Relaxed surfaces of Hf (Fm-3m)

Miller indices refer to the conventional cell with roughly a = 4.5 Å. A slab's termination, or an adsorbate's site, needn't be the most stable one. Unless it was free, the lattice is the bulk crystal's, which may come from another functional.

A (100) slab (Hf4), relaxed in RPBE:
4
Lattice="3.2014 0 0 0 3.2014 0 0 0 21.7913" pbc="T T F"
Hf 0 0 7.502
Hf 1.601 1.601 9.514
Hf 0 0 12.277
Hf 1.601 1.601 14.289

A (100) slab with H added as an adsorbate (HHf16), relaxed in RPBE with the first 8 atoms held:
17
Lattice="6.4029 0 0 0 6.4029 0 0 0 21.7913" pbc="T T F"
Hf 0 0 6.252
Hf 3.201 0 6.252
Hf 0 3.201 6.252
Hf 3.201 3.201 6.252
Hf 1.601 1.601 8.264
Hf 4.802 1.601 8.264
Hf 1.601 4.802 8.264
Hf 4.802 4.802 8.264
Hf 0 0.006 11.018
Hf 3.201 0.005 11.038
Hf 0 3.195 11.018
Hf 3.201 3.196 11.037
Hf 1.597 4.801 13.02
Hf 4.806 4.801 13.02
Hf 1.525 1.601 13.118
Hf 4.878 1.601 13.118
H 0 1.589 14.517

A (100) slab with H added as an adsorbate (HHf16), relaxed in RPBE with the first 8 atoms held:
17
Lattice="6.4029 0 0 0 6.4029 0 0 0 21.7913" pbc="T T F"
Hf 0 0 6.252
Hf 3.201 0 6.252
Hf 0 3.201 6.252
Hf 3.201 3.201 6.252
Hf 1.601 1.601 8.264
Hf 4.802 1.601 8.264
Hf 1.601 4.802 8.264
Hf 4.802 4.802 8.264
Hf 3.2 3.2 10.99
Hf 6.401 3.2 11.01
Hf 3.2 6.401 11.01
Hf 6.401 6.401 11
Hf 1.618 1.618 13.018
Hf 4.783 1.618 13.019
Hf 1.618 4.783 13.019
Hf 4.782 4.782 13.019
H 0 0 13.169

A (100) slab with H added as an adsorbate (HHf16), relaxed in RPBE with the first 8 atoms held:
17
Lattice="6.4029 0 0 0 6.4029 0 0 0 21.7913" pbc="T T F"
Hf 0 0 6.252
Hf 3.201 0 6.252
Hf 0 3.201 6.252
Hf 3.201 3.201 6.252
Hf 1.601 1.601 8.264
Hf 4.802 1.601 8.264
Hf 1.601 4.802 8.264
Hf 4.802 4.802 8.264
Hf 3.221 3.221 11.032
Hf 6.384 3.221 11.032
Hf 3.221 6.384 11.032
Hf 6.384 6.384 11.032
Hf 4.802 1.601 13.049
Hf 1.601 4.802 13.049
Hf 4.802 4.802 13.049
Hf 1.601 1.601 13.088
H 1.601 1.601 15.014

A (100) slab with S added as an adsorbate (Hf16S), relaxed in RPBE with the first 8 atoms held:
17
Lattice="6.4029 0 0 0 6.4029 0 0 0 21.7913" pbc="T T F"
Hf 0 0 6.252
Hf 3.201 0 6.252
Hf 0 3.201 6.252
Hf 3.201 3.201 6.252
Hf 1.601 1.601 8.264
Hf 4.802 1.601 8.264
Hf 1.601 4.802 8.264
Hf 4.802 4.802 8.264
Hf 3.204 3.204 10.896
Hf 0.004 0.004 11.004
Hf 3.204 0.003 10.967
Hf 0.003 3.204 10.967
Hf 1.674 1.674 13.017
Hf 4.736 1.675 13.015
Hf 1.675 4.736 13.015
Hf 4.735 4.735 13.013
S 0 0 14.084
